Relaxed point defects in HfMg4O6 (C2)

Each is one defect in a periodic cell, named by the atoms that it adds and removes. Nearby atoms may have rearranged, and its site needn't be the most stable one. Unless it was free, the lattice is the bulk crystal's, which may come from another functional.

Hf in place of one O atom (Hf9Mg32O47, charge +3, atomic moments summing to 0.7 μB), loosely relaxed in r2SCAN:
88
Lattice="-3.5335 0 9.8417 10.5152 0 -0.0303 3.4909 9.0385 4.9057" pbc="T T T"
Hf 2.474 0.042 0.086
O 3.503 1.513 1.136
O 8.84 1.608 1.245
O 5.959 0.037 1.293
Mg 6.983 4.464 2.441
Mg 6.999 1.43 2.461
Mg 4.31 3.108 2.483
Mg 9.599 3.118 2.463
Mg 1.721 4.48 2.46
Mg 1.617 1.45 2.634
O 7.998 0.017 3.607
O 5.104 1.631 3.636
O 7.778 2.874 3.646
O 5.344 4.546 3.595
O 10.627 4.536 3.596
O 2.769 0.006 3.675
O -0.131 1.627 3.674
O 2.535 2.878 3.663
O 2.498 6.15 3.655
O 7.727 6.144 3.658
Hf 3.459 1.528 4.947
Hf 8.741 1.531 4.893
Mg 6.099 2.903 4.904
Mg 0.84 3.026 4.935
Hf 6.112 5.877 4.916
Hf 11.351 6.036 4.892
Mg 3.382 7.46 4.893
Mg 8.78 7.465 4.906
O 7.003 7.491 6.066
O -1.055 0.018 6.231
O 4.193 0.018 6.229
O 1.811 1.626 6.198
O 7.089 1.63 6.17
O 4.425 2.885 6.167
O 9.667 2.889 6.156
O 1.577 4.544 6.219
O 6.863 4.543 6.221
O 4.478 6.168 6.15
O 9.701 6.155 6.157
O 12.309 7.402 6.152
Mg 5.206 1.436 7.348
Mg 0.035 1.479 7.289
Mg 7.885 3.109 7.344
Mg 10.499 7.624 7.348
Mg 2.601 3.136 7.356
Mg -0.03 4.493 7.391
Mg 5.227 4.463 7.381
Mg 2.577 5.951 7.387
Mg 7.856 5.958 7.387
Mg 2.582 8.954 7.387
Mg 5.205 7.585 7.49
Mg 7.947 8.994 7.511
O 6.209 0.035 8.493
O 6.043 2.898 8.516
O 3.61 4.531 8.533
O 8.864 4.53 8.519
O 0.831 0.018 8.617
O -1.792 1.57 8.632
O 3.376 1.626 8.57
O 0.793 2.871 8.591
O 0.729 6.15 8.588
O 6.003 6.129 8.587
O 3.406 7.392 8.568
O 8.651 7.392 8.552
Hf 1.832 1.6 9.828
Hf 6.854 1.582 9.809
Mg 4.349 3.045 9.822
Mg -0.923 3.098 9.833
Hf 4.334 6.032 9.837
Hf 9.595 6.069 9.816
Mg 1.711 7.499 9.823
Mg 6.962 7.499 9.856
O 7.896 2.82 11.071
O 2.633 2.89 11.114
O -0.194 4.513 11.143
O 5.065 4.52 11.125
O 2.671 6.138 11.096
O 7.943 6.143 11.076
O 5.257 7.393 11.109
O 10.545 7.39 11.085
Mg 11.231 9.011 12.125
Mg 3.484 7.593 12.208
Mg 0.819 5.95 12.272
Mg 6.088 5.944 12.279
Mg 8.677 7.626 12.281
Mg 6.066 8.962 12.288
O 6.863 7.402 13.481
O 1.707 7.534 13.601

Hf in place of one O atom (Hf9Mg32O47, charge +1, atomic moments summing to 0.8 μB), loosely relaxed in r2SCAN:
88
Lattice="-3.5335 0 9.8417 10.5152 0 -0.0303 3.4909 9.0385 4.9057" pbc="T T T"
Hf 2.411 0.057 0.105
O 3.543 1.637 1.226
O 5.949 0.02 1.302
O 8.849 1.577 1.277
Mg 7.032 1.426 2.43
Mg 9.642 3.112 2.417
Mg 6.986 4.438 2.435
Mg 12.225 4.494 2.427
Mg 4.327 3.104 2.471
Mg 1.668 1.498 2.554
O 8.02 0.01 3.594
O 7.781 2.872 3.641
O 5.349 4.525 3.591
O 10.62 4.551 3.608
O 2.789 0.011 3.71
O 5.112 1.63 3.658
O -0.113 1.657 3.692
O 2.538 2.901 3.686
O 7.741 6.123 3.663
O 2.488 6.159 3.656
Hf 8.754 1.539 4.881
Mg 6.107 2.904 4.911
Mg 0.844 3.029 4.933
Hf 6.087 5.896 4.908
Hf 11.351 6.048 4.894
Mg 3.409 7.518 4.864
Mg 8.748 7.468 4.906
Hf 3.455 1.537 4.954
O 7.104 1.629 6.149
O 6.976 7.479 6.091
O -1.058 0.012 6.214
O 4.179 0.024 6.23
O 1.803 1.64 6.204
O 4.429 2.883 6.179
O 9.669 2.894 6.157
O 1.573 4.543 6.226
O 6.863 4.538 6.217
O 4.464 6.119 6.154
O 9.687 6.156 6.158
O 12.291 7.386 6.154
Mg 0.014 1.47 7.302
Mg 10.502 7.621 7.343
Mg 5.199 1.447 7.39
Mg 2.591 3.123 7.391
Mg 7.85 3.085 7.386
Mg 5.242 4.437 7.395
Mg -0.041 4.483 7.39
Mg 2.608 5.946 7.359
Mg 7.84 5.961 7.38
Mg 2.624 8.961 7.364
Mg 5.179 7.617 7.476
Mg 7.936 9.012 7.515
O 6.155 0.026 8.411
O 6.062 2.88 8.524
O 3.614 4.518 8.534
O 8.858 4.538 8.519
O 8.649 7.397 8.548
O 0.87 0.009 8.558
O -1.762 1.574 8.592
O 3.353 1.623 8.581
O 0.777 2.881 8.593
O 0.723 6.146 8.585
O 5.997 6.143 8.58
O 3.4 7.371 8.576
Hf 1.752 1.565 9.84
Mg 4.398 2.96 9.821
Hf 4.336 6.008 9.837
Hf 9.589 6.073 9.813
Mg 1.72 7.499 9.814
Hf 6.958 1.462 9.872
Mg -0.952 3.105 9.868
Mg 6.947 7.515 9.859
O 2.653 2.87 11.107
O 7.875 2.967 11.095
O -0.188 4.548 11.149
O 5.067 4.517 11.129
O 2.675 6.124 11.083
O 7.938 6.168 11.073
O 5.252 7.381 11.107
O 10.547 7.394 11.058
Mg 11.228 9.004 12.127
Mg 3.464 7.587 12.236
Mg 6.067 5.945 12.296
Mg 0.826 5.964 12.272
Mg 8.665 7.641 12.276
Mg 6.065 8.981 12.299
O 1.712 7.434 13.507
O 6.851 7.402 13.489

Hf in place of one O atom (Hf9Mg32O47, charge +5, atomic moments summing to 0.4 μB), loosely relaxed in r2SCAN:
88
Lattice="-3.5335 0 9.8417 10.5152 0 -0.0303 3.4909 9.0385 4.9057" pbc="T T T"
O 3.493 1.434 1.142
O 5.951 0.007 1.287
O 8.827 1.581 1.252
Mg 6.968 4.404 2.384
Mg 6.991 1.396 2.472
Mg 4.301 3.089 2.498
Mg 9.587 3.107 2.483
Mg 1.72 4.449 2.465
Mg 1.613 1.459 2.621
O 5.106 1.61 3.635
O 7.776 2.85 3.647
O 5.363 4.528 3.6
O 10.633 4.508 3.605
O 7.778 6.135 3.646
O -0.133 1.584 3.657
O 2.54 2.859 3.665
O 2.521 6.122 3.668
Hf 6.246 5.825 4.834
Mg 3.346 7.497 4.849
Hf 3.46 1.504 4.94
Hf 8.739 1.497 4.878
Mg 6.096 2.864 4.908
Mg 0.843 2.995 4.929
Hf 11.371 5.991 4.898
Mg 8.86 7.464 4.919
Hf 6.103 9.022 4.905
O 6.94 7.492 6.064
O 4.371 8.984 6.139
O 1.821 1.585 6.195
O 7.092 1.606 6.184
O 9.659 2.849 6.162
O 4.429 2.852 6.175
O 1.563 4.506 6.241
O 6.842 4.528 6.224
O 9.702 6.131 6.157
O 12.357 7.345 6.165
Mg 0.076 1.447 7.237
Mg 5.214 1.389 7.345
Mg 2.614 3.103 7.335
Mg 7.906 3.073 7.326
Mg 10.444 4.443 7.345
Mg 5.269 4.353 7.437
Mg 7.836 5.924 7.412
Mg 10.472 7.593 7.371
Mg 2.571 8.912 7.386
Mg 2.405 5.893 7.529
Mg 5.199 7.604 7.541
Mg 7.966 8.984 7.532
O 6.248 0.012 8.532
O 6.043 2.855 8.55
O 3.607 4.501 8.515
O 8.845 4.477 8.523
O 5.987 6.093 8.531
O 3.414 7.349 8.534
O 6.231 9.035 8.526
O 11.482 9.018 8.515
O 3.375 1.589 8.57
O 0.767 2.814 8.594
O 0.707 6.119 8.606
O 8.636 7.359 8.555
O -1.813 1.432 8.714
Hf 1.842 1.594 9.83
Hf 6.826 1.594 9.836
Mg 4.331 3.016 9.83
Mg -0.924 3.064 9.847
Hf 4.343 5.995 9.826
Hf 9.578 6.027 9.832
Mg 1.692 7.478 9.843
Mg 6.971 7.477 9.85
O 7.896 2.808 11.075
O 2.63 2.867 11.113
O -0.194 4.477 11.147
O 5.068 4.491 11.108
O 2.684 6.104 11.082
O 7.932 6.109 11.079
O 5.271 7.365 11.086
O 10.532 7.356 11.097
O 2.439 9.024 11.144
O 7.698 9.026 11.12
Mg 3.511 7.567 12.142
Mg 11.216 8.982 12.099
Mg 0.802 5.92 12.289
Mg 6.131 5.916 12.252
Mg 8.677 7.586 12.28
Mg 6.095 8.93 12.284
O 6.888 7.378 13.48
O 4.296 9.006 13.533
O 1.715 7.476 13.625

Hf in place of one O atom (Hf9Mg32O47, charge -1, atomic moments summing to 0.8 μB), loosely relaxed in r2SCAN:
88
Lattice="-3.5335 0 9.8417 10.5152 0 -0.0303 3.4909 9.0385 4.9057" pbc="T T T"
O 5.978 0.019 1.315
O 8.848 1.568 1.29
O 3.557 1.655 1.279
Mg 7.026 1.438 2.426
Mg 9.646 3.104 2.402
Mg 12.226 4.489 2.424
Mg 1.696 1.49 2.508
Mg 4.363 3.121 2.47
Mg 6.98 4.472 2.483
O 8.027 0.01 3.59
O 7.785 2.89 3.634
O 5.33 4.554 3.578
O 10.621 4.552 3.609
O 2.795 0.007 3.724
O 5.125 1.641 3.671
O -0.119 1.662 3.69
O 2.53 2.898 3.685
O 2.487 6.159 3.652
O 7.743 6.155 3.658
Hf 3.47 1.539 4.939
Hf 8.733 1.554 4.881
Mg 0.845 3.01 4.928
Mg 6.103 3.041 4.914
Hf 11.367 6.045 4.897
Mg 3.441 7.522 4.867
Mg 8.747 7.459 4.928
Hf 6.032 6.103 4.956
Hf 5.92 9.004 5.007
O 7.09 1.642 6.131
O 9.674 2.899 6.142
O -1.058 0.026 6.186
O 4.181 0.019 6.228
O 1.802 1.637 6.198
O 4.411 2.875 6.184
O 1.572 4.528 6.226
O 6.863 4.552 6.239
O 4.389 5.979 6.218
O 9.723 6.141 6.165
O 12.297 7.378 6.158
O 7.137 7.459 6.25
Mg -0.018 1.469 7.319
Mg 10.508 7.622 7.349
Mg 5.207 1.454 7.382
Mg 2.587 3.103 7.404
Mg 7.813 3.098 7.39
Mg 5.228 4.433 7.371
Mg -0.043 4.472 7.386
Mg 2.624 5.928 7.354
Mg 7.839 5.946 7.382
Mg 5.183 7.599 7.435
Mg 2.647 8.974 7.363
Mg 7.923 8.984 7.495
O 6.137 0.027 8.399
O 6.042 2.895 8.507
O 8.864 4.535 8.52
O -1.788 1.613 8.551
O 3.341 1.607 8.581
O 0.77 2.884 8.585
O 3.604 4.498 8.557
O 0.73 6.138 8.585
O 5.995 6.146 8.597
O 3.398 7.361 8.579
O 8.669 7.393 8.579
Hf 1.696 1.536 9.85
Mg 4.389 2.924 9.825
Hf 4.34 5.992 9.833
Hf 9.591 6.058 9.814
Mg 1.721 7.503 9.809
Hf 6.994 1.439 9.86
Mg -0.969 3.055 9.864
Mg 6.947 7.512 9.86
O 10.533 7.395 11.029
O 2.649 2.869 11.106
O 7.867 2.988 11.097
O -0.193 4.54 11.142
O 5.06 4.52 11.148
O 2.678 6.127 11.059
O 7.937 6.164 11.078
O 5.256 7.378 11.103
Mg 3.455 7.593 12.226
Mg 11.25 8.997 12.158
Mg 0.84 5.958 12.262
Mg 6.042 5.952 12.32
Mg 8.676 7.64 12.267
Mg 6.072 8.995 12.304
O 1.638 7.463 13.322
O 4.384 9.034 13.426
O 6.86 7.399 13.497

Hf in place of one O atom (Hf9Mg32O47, charge -3, atomic moments summing to 0.6 μB), loosely relaxed in r2SCAN:
88
Lattice="-3.5335 0 9.8417 10.5152 0 -0.0303 3.4909 9.0385 4.9057" pbc="T T T"
O 8.795 1.642 1.305
O 6.033 0.007 1.351
O 3.55 1.737 1.352
Mg 7.02 1.461 2.414
Mg 9.64 3.113 2.393
Mg 12.228 4.478 2.432
Mg 1.709 1.479 2.495
Mg 4.394 3.142 2.463
Mg 6.97 4.478 2.478
O 8.023 0.012 3.589
O 7.777 2.91 3.644
O 5.317 4.563 3.559
O 10.618 4.552 3.605
O 7.769 6.142 3.635
O -0.13 1.686 3.7
O 5.139 1.653 3.687
O 2.524 2.905 3.699
O 2.491 6.165 3.666
O 2.816 0.007 3.752
Hf 3.489 1.55 4.932
Hf 8.72 1.564 4.874
Mg 0.845 3.006 4.928
Mg 6.105 3.1 4.921
Hf 11.361 6.044 4.903
Mg 8.727 7.478 4.931
Mg 3.464 7.551 4.907
Hf 6.058 6.171 4.957
Hf 6.024 9.003 4.998
O -1.057 0.025 6.148
O 7.075 1.646 6.121
O 9.676 2.903 6.131
O 4.196 0.016 6.232
O 1.81 1.642 6.176
O 4.412 2.879 6.196
O 1.57 4.514 6.229
O 4.377 5.98 6.223
O 9.722 6.12 6.167
O 12.256 7.338 6.184
O 6.873 4.531 6.278
O 7.189 7.409 6.309
Mg -0.028 1.46 7.308
Mg 2.63 5.917 7.349
Mg 2.613 8.995 7.308
Mg 5.204 1.452 7.405
Mg 2.57 3.076 7.429
Mg 7.776 3.08 7.417
Mg -0.05 4.449 7.388
Mg 5.222 4.434 7.365
Mg 7.842 5.919 7.386
Mg 5.192 7.616 7.399
Mg 10.497 7.613 7.359
Mg 7.905 8.983 7.453
O 6.162 0.016 8.385
O -1.814 1.591 8.477
O 6.01 2.89 8.531
O 8.861 4.522 8.534
O 3.335 1.573 8.565
O 0.745 2.882 8.568
O 3.594 4.495 8.554
O 0.729 6.127 8.59
O 5.995 6.146 8.597
O 3.392 7.352 8.575
O 8.678 7.383 8.597
Mg 4.346 2.897 9.828
Hf 4.346 5.991 9.823
Hf 9.601 6.042 9.822
Mg 1.724 7.512 9.801
Hf 7.015 1.397 9.895
Hf 1.619 1.467 9.859
Mg -0.985 3.006 9.868
Mg 6.961 7.512 9.852
O 2.68 6.131 11.042
O 10.534 7.396 11.021
O 2.626 2.882 11.118
O 7.864 2.993 11.118
O 5.06 4.539 11.15
O 7.942 6.165 11.087
O 5.275 7.371 11.078
O -0.198 4.557 11.154
Mg 3.456 7.586 12.215
Mg 11.285 9.016 12.174
Mg 0.844 5.973 12.284
Mg 6.034 5.959 12.324
Mg 8.697 7.643 12.271
Mg 6.083 9.003 12.29
O 1.644 7.487 13.28
O 4.401 9.012 13.297
O 6.867 7.397 13.5

Hf in place of one O atom (Hf9Mg32O47, charge -5, atomic moments summing to 0.7 μB), loosely relaxed in r2SCAN:
88
Lattice="-3.5335 0 9.8417 10.5152 0 -0.0303 3.4909 9.0385 4.9057" pbc="T T T"
O 8.732 1.694 1.308
O 6.06 0.014 1.378
O 3.579 1.786 1.357
Mg 1.704 1.451 2.445
Mg 7.005 1.48 2.418
Mg 9.656 3.108 2.373
Mg 4.424 3.153 2.454
Mg 1.722 4.469 2.472
Mg 6.98 4.487 2.481
O 8.027 0.015 3.59
O 10.616 4.549 3.597
O 5.319 4.57 3.563
O 7.801 6.122 3.601
O -0.146 1.726 3.734
O 5.149 1.663 3.692
O 2.513 2.895 3.687
O 7.758 2.925 3.666
O 2.502 6.172 3.681
O 2.826 0.001 3.776
Hf 3.495 1.55 4.917
Hf 8.714 1.574 4.875
Mg 0.845 3.007 4.928
Mg 6.102 3.113 4.937
Hf 11.346 6.042 4.907
Mg 8.704 7.483 4.922
Hf 6.073 6.195 4.964
Mg 3.483 7.569 4.956
Hf 6.078 8.966 4.978
O -1.063 0.03 6.139
O 7.065 1.648 6.136
O 9.674 2.914 6.142
O 4.203 0.012 6.231
O 1.814 1.652 6.159
O 4.416 2.882 6.199
O 1.571 4.499 6.226
O 4.355 5.944 6.248
O 9.711 6.089 6.172
O 12.201 7.302 6.21
O 6.872 4.507 6.302
O 7.242 7.325 6.305
Mg 13.102 9.019 7.23
Mg -0.032 1.467 7.31
Mg 5.147 7.66 7.346
Mg 5.201 1.457 7.419
Mg 2.57 3.069 7.423
Mg -0.053 4.438 7.385
Mg 5.21 4.432 7.368
Mg 2.624 5.913 7.351
Mg 7.852 5.885 7.396
Mg 10.478 7.608 7.363
Mg 7.856 8.97 7.391
Mg 7.749 3.058 7.456
O 6.151 0.014 8.364
O -1.803 1.596 8.471
O 3.352 1.565 8.535
O 0.755 2.896 8.549
O 8.864 4.512 8.548
O 5.989 2.896 8.552
O 3.579 4.491 8.562
O 0.726 6.123 8.601
O 5.992 6.157 8.586
O 3.377 7.343 8.588
O 8.678 7.374 8.602
Hf 1.614 1.452 9.85
Mg 4.327 2.897 9.823
Hf 4.352 5.995 9.814
Hf 9.605 6.037 9.832
Mg 1.727 7.522 9.803
Mg 6.967 7.519 9.842
Hf 7.023 1.32 9.947
Mg -0.984 2.975 9.873
O 2.684 6.132 11.033
O 10.54 7.4 11.022
O 2.625 2.912 11.134
O 7.883 3.025 11.118
O 5.074 4.552 11.149
O 7.943 6.174 11.095
O 5.289 7.371 11.061
O -0.186 4.577 11.17
Mg 3.467 7.578 12.216
Mg 11.298 9.025 12.202
Mg 0.844 5.982 12.299
Mg 6.035 5.962 12.322
Mg 8.702 7.648 12.279
Mg 6.087 9.018 12.277
O 4.4 9.03 13.223
O 1.683 7.477 13.251
O 6.865 7.402 13.499

Hf in place of one Mg atom (Hf9Mg31O48, charge +1, atomic moments summing to 0.8 μB), loosely relaxed in r2SCAN:
88
Lattice="-3.5335 0 9.8417 10.5152 0 -0.0303 3.4909 9.0385 4.9057" pbc="T T T"
O 3.602 1.644 1.226
O 8.861 1.634 1.227
O 0.712 0.016 1.285
O 5.988 0.024 1.273
Mg 4.327 0.008 2.335
Mg 6.992 1.438 2.444
Mg 1.714 1.452 2.445
Mg 9.631 3.103 2.426
Mg 4.355 3.099 2.47
Mg 1.748 4.445 2.469
Mg 6.996 4.444 2.452
O 8.01 0.019 3.589
O 5.131 1.601 3.639
O 2.534 2.874 3.628
O 7.799 2.878 3.636
O 5.383 4.531 3.603
O 10.635 4.539 3.575
O 7.772 6.155 3.63
O -0.119 1.629 3.658
O 2.518 6.136 3.66
Hf 3.491 1.513 4.905
Hf 8.749 1.544 4.89
Mg 0.877 2.971 4.906
Mg 6.106 2.971 4.904
Hf 6.12 6.037 4.897
Hf 11.378 6.037 4.883
Mg 3.491 7.516 4.905
Mg 8.749 7.523 4.89
O 9.699 2.878 6.143
O 4.464 6.136 6.15
O 9.725 6.154 6.149
O 7.068 7.384 6.147
O 12.312 7.395 6.132
O -1.027 0.019 6.221
O 1.852 1.601 6.171
O 7.102 1.628 6.151
O 4.448 2.873 6.181
O 1.6 4.531 6.207
O 6.863 4.539 6.204
Mg 2.628 3.099 7.34
Mg 5.235 4.446 7.341
Mg 7.938 5.939 7.28
Mg 2.608 5.959 7.34
Mg 5.191 7.619 7.304
Mg 10.522 7.645 7.314
Mg -0.009 1.438 7.365
Mg 5.268 1.452 7.365
Mg 7.867 3.103 7.353
Mg -0.013 4.444 7.358
Mg 2.597 9.006 7.36
Mg 2.655 0.008 7.473
O 6.179 9.033 8.373
O 0.994 0.024 8.537
O 6.271 0.017 8.524
O 3.619 4.536 8.515
O 8.892 4.546 8.498
O -1.879 1.634 8.582
O 3.381 1.644 8.583
O 0.787 2.889 8.56
O 6.046 2.891 8.561
O 0.753 6.163 8.569
O 5.982 6.19 8.583
O 3.401 7.387 8.558
O 8.644 7.403 8.564
Hf 6.982 1.532 9.81
Hf 1.725 1.571 9.826
Mg -0.916 2.97 9.824
Mg 4.365 2.971 9.828
Hf 4.275 6.002 9.812
Hf 9.689 6.002 9.81
Mg 1.725 7.546 9.826
Hf 6.982 7.622 9.81
O 7.982 6.19 11.038
O 2.662 2.889 11.091
O 7.919 2.89 11.06
O -0.17 4.535 11.137
O 5.072 4.546 11.123
O 2.696 6.163 11.082
O 5.321 7.403 11.057
O 10.563 7.386 11.063
O 7.785 9.033 11.248
Mg 6.026 5.939 12.341
Mg 0.841 5.959 12.312
Mg 3.441 7.645 12.308
Mg 8.773 7.619 12.317
Mg 0.851 9.006 12.291
O 1.652 7.395 13.489
O 6.897 7.384 13.473

One interstitial Mg atom (Hf16Mg65O96, charge +2), loosely relaxed in r2SCAN:
177
Lattice="-12.282 0 4.9511 8.7485 -9.0385 4.8906 8.7485 9.0385 4.8906" pbc="T T T"
O 0.723 0.013 1.31
Mg 4.367 -3.088 2.454
Mg 1.745 -1.41 2.453
Mg -0.9 -0.069 2.464
Mg 1.746 1.43 2.453
Mg 4.357 3.117 2.466
O 5.39 -4.502 3.598
O 5.197 -1.639 3.627
O -7.754 0.033 3.641
O 2.768 0.012 3.596
O 5.148 1.616 3.634
O 2.558 2.872 3.64
O 5.384 4.532 3.6
O 2.512 -2.884 3.657
O -0.1 -1.634 3.658
O -2.62 0.01 3.685
O -0.115 1.613 3.66
O -5.269 -1.52 3.753
O -5.299 1.507 3.771
Mg 6.124 -6.044 4.89
Hf -4.395 -3.091 4.928
Hf 0.869 -2.99 4.91
Hf 6.121 -2.995 4.911
Mg -7.056 -1.557 4.934
Mg -1.734 -1.557 4.924
Mg 3.493 -1.532 4.907
Mg 8.745 -1.531 4.906
Mg -4.395 0.013 4.928
Hf 3.488 1.518 4.908
Hf 8.741 1.533 4.912
Hf -7.104 1.585 4.935
Hf -1.687 1.585 4.922
Mg -4.396 3.038 4.928
Mg 0.908 3.02 4.909
Mg 6.116 2.994 4.906
Hf 6.119 6.043 4.886
Mg 8.747 7.507 4.89
O 4.472 -2.893 6.149
O 9.727 -2.886 6.138
O -3.522 -1.52 6.104
O -3.492 1.507 6.086
O 1.832 1.635 6.15
O 7.093 1.637 6.147
O 9.69 2.877 6.146
O 9.728 6.155 6.14
O 1.853 -7.406 6.182
O 7.092 -7.422 6.162
O -0.825 -6.162 6.183
O 4.429 -6.161 6.173
O 9.682 -6.167 6.157
O -3.647 -4.482 6.241
O 1.592 -4.499 6.212
O 6.857 -4.506 6.197
O -6.029 -2.894 6.174
O -0.808 -2.878 6.17
O -8.691 -1.634 6.2
O 1.802 -1.645 6.171
O 7.061 -1.647 6.155
O -6.171 0.009 6.172
O -1.036 0.033 6.216
O 4.222 0.014 6.203
O 9.479 0.02 6.192
O -8.675 1.613 6.197
O -6.097 2.869 6.189
O -0.842 2.892 6.191
O 4.429 2.872 6.157
O -3.663 4.509 6.23
O 1.595 4.541 6.215
O 6.85 4.537 6.198
O 4.454 6.143 6.161
O -0.786 6.151 6.173
O 1.81 7.406 6.182
O 7.043 7.399 6.17
Mg 5.307 -7.58 7.278
Mg 2.635 -5.932 7.345
Mg 7.883 -5.922 7.331
Mg 10.494 -4.553 7.344
Mg 10.494 -1.413 7.344
Mg 10.494 1.44 7.344
Mg 5.231 4.454 7.339
Mg 10.494 4.466 7.344
Mg 7.872 5.95 7.344
Mg 5.252 7.593 7.302
Mg -0.039 -7.598 7.37
Mg -2.64 -5.937 7.387
Mg -5.273 -4.585 7.407
Mg -0.03 -4.55 7.362
Mg 5.245 -4.557 7.363
Mg -2.652 -3.064 7.398
Mg 2.604 -3.084 7.369
Mg 7.867 -3.079 7.357
Mg -5.294 -1.445 7.446
Mg -0.003 -1.412 7.367
Mg 5.24 -1.414 7.357
Mg -7.89 -0.069 7.393
Mg 2.612 -0.053 7.37
Mg 7.866 -0.051 7.358
Mg -0.004 1.44 7.378
Mg 5.236 1.434 7.357
Mg -2.678 3.107 7.403
Mg 2.598 3.102 7.36
Mg 7.862 3.108 7.361
Mg -5.287 4.481 7.384
Mg -0.012 4.488 7.386
Mg -2.646 5.954 7.379
Mg 2.608 5.974 7.351
Mg -0.039 7.626 7.381
Mg -2.595 -0.029 7.462
Mg -5.348 1.459 7.469
O -1.638 -4.497 8.533
O 3.621 -4.53 8.517
O 8.882 -4.508 8.511
O 8.67 -1.64 8.55
O 13.927 -1.646 8.532
O -4.27 0.019 8.546
O 0.992 0.019 8.524
O 6.248 0.016 8.513
O 11.508 0.02 8.496
O 13.895 1.637 8.54
O 11.298 2.878 8.542
O -1.634 4.539 8.536
O 8.878 4.541 8.502
O 3.605 4.557 8.507
O -1.874 -7.403 8.598
O -4.471 -6.166 8.59
O 6.056 -6.17 8.559
O 0.8 -6.146 8.557
O -4.495 -2.894 8.586
O 0.744 -2.888 8.575
O 6.002 -2.894 8.563
O 11.261 -2.886 8.55
O 3.414 -1.65 8.562
O -1.852 -1.632 8.566
O -1.895 1.633 8.566
O 3.37 1.631 8.563
O 8.634 1.632 8.559
O -4.471 2.878 8.575
O 0.783 2.877 8.565
O 6.027 2.878 8.559
O -4.514 6.147 8.598
O 5.987 6.145 8.574
O 0.766 6.161 8.577
O -1.844 7.394 8.578
Hf -3.53 -7.52 9.84
Mg -0.95 -6.019 9.839
Hf -0.901 -2.98 9.837
Hf 4.353 -2.979 9.819
Hf 9.607 -2.98 9.801
Mg 1.724 -1.533 9.827
Mg 6.982 -1.533 9.811
Mg 12.243 -1.532 9.782
Hf 1.72 1.53 9.832
Hf 6.986 1.53 9.807
Hf 12.248 1.533 9.775
Mg 4.353 2.926 9.819
Mg -0.903 2.99 9.832
Mg 9.609 2.99 9.806
Hf -0.911 6.049 9.839
O -0.176 -4.509 11.128
O 2.705 -2.895 11.076
O 5.292 -1.651 11.077
O 0.036 -1.64 11.089
O 2.458 0.016 11.126
O 7.714 0.019 11.115
O 12.976 0.018 11.093
O 0.072 1.632 11.08
O 5.336 1.63 11.075
O 2.68 2.878 11.079
O -0.172 4.541 11.137
Mg 11.301 -0.029 12.177
Mg 0.839 -3.078 12.282
Mg 3.466 -1.414 12.281
Mg 0.84 -0.051 12.28
Mg 6.094 -0.053 12.268
Mg 3.47 1.434 12.282
Mg 0.843 3.108 12.278
O 4.485 0.014 13.435
